Relaxed point defects in Mn8AlSi7N16 (I-4)

Each is one defect in a periodic cell, named by the atoms that it adds and removes. Nearby atoms may have rearranged, and its site needn't be the most stable one. Unless it was free, the lattice is the bulk crystal's, which may come from another functional.

One N vacancy (Al2Mn16N31Si14, net moment 0.2 μB), relaxed in r2SCAN:
63
Lattice="-6.422 -6.422 0 6.422 -6.422 0 -3.211 3.211 8.2195" pbc="T T T"
Si -3.215 -9.621 0.006
Mn -0.003 -9.625 0.015
Mn -3.26 -6.398 0.03
Mn 3.219 -6.422 0.003
Mn 0.001 -3.215 0.002
N 1.821 -9.868 1.021
N -1.822 -9.428 1.037
N 1.813 -3.388 1.048
N -1.818 -3.009 1.036
N -1.523 -6.609 1.08
N 4.972 -6.615 1.113
N 1.489 -6.223 1.095
Mn -1.599 -11.235 2.049
Mn -4.847 -7.978 2.034
Mn 1.598 -8.028 2.045
Si -4.793 -4.859 2.043
Si -1.653 -8.02 2.059
Mn -1.591 -4.821 2.057
Si 1.641 -4.814 2.068
Si -1.633 -1.61 2.073
N -0.23 -8.239 3.064
N -3.064 -7.846 3.091
N -3.402 -5.016 3.099
N 3.037 -4.992 3.114
N -6.204 -4.611 3.057
N 0.224 -4.601 3.08
N -0.205 -1.82 3.075
N -3.026 -1.427 3.115
Mn -6.415 -6.423 4.044
Si 0.002 -9.63 4.095
Si -3.218 -6.433 4.112
Mn 0 -6.424 4.059
Mn -3.211 -3.22 4.142
Si 0.005 -3.215 4.115
Si -3.205 0.003 4.111
Mn 3.213 -3.212 4.161
N -1.386 -9.854 5.127
N -4.642 -6.6 5.107
N 1.786 -6.598 5.102
N -1.786 -6.253 5.096
N -1.394 -3.437 5.133
N -5.029 -2.99 5.125
N 1.394 -2.988 5.149
N -1.771 0.184 5.104
Si -1.611 -4.857 6.148
Si -4.809 -1.575 6.144
Si -1.595 1.58 6.149
Si -4.818 -7.989 6.158
Mn -1.605 -8.046 6.171
Mn -4.807 -4.806 6.156
Mn 1.616 -4.808 6.17
Mn -1.609 -1.615 6.161
N -3.4 -8.132 7.132
N -3.016 -4.704 7.124
N -3.405 -1.721 7.118
N -2.996 1.735 7.136
N -6.626 -4.994 7.211
N -0.201 -5.034 7.181
N -6.219 -1.409 7.187
N 0.199 -1.38 7.189
Al -3.218 -9.618 8.203
Al -3.215 -3.209 8.216
Si -6.414 -0.005 8.212
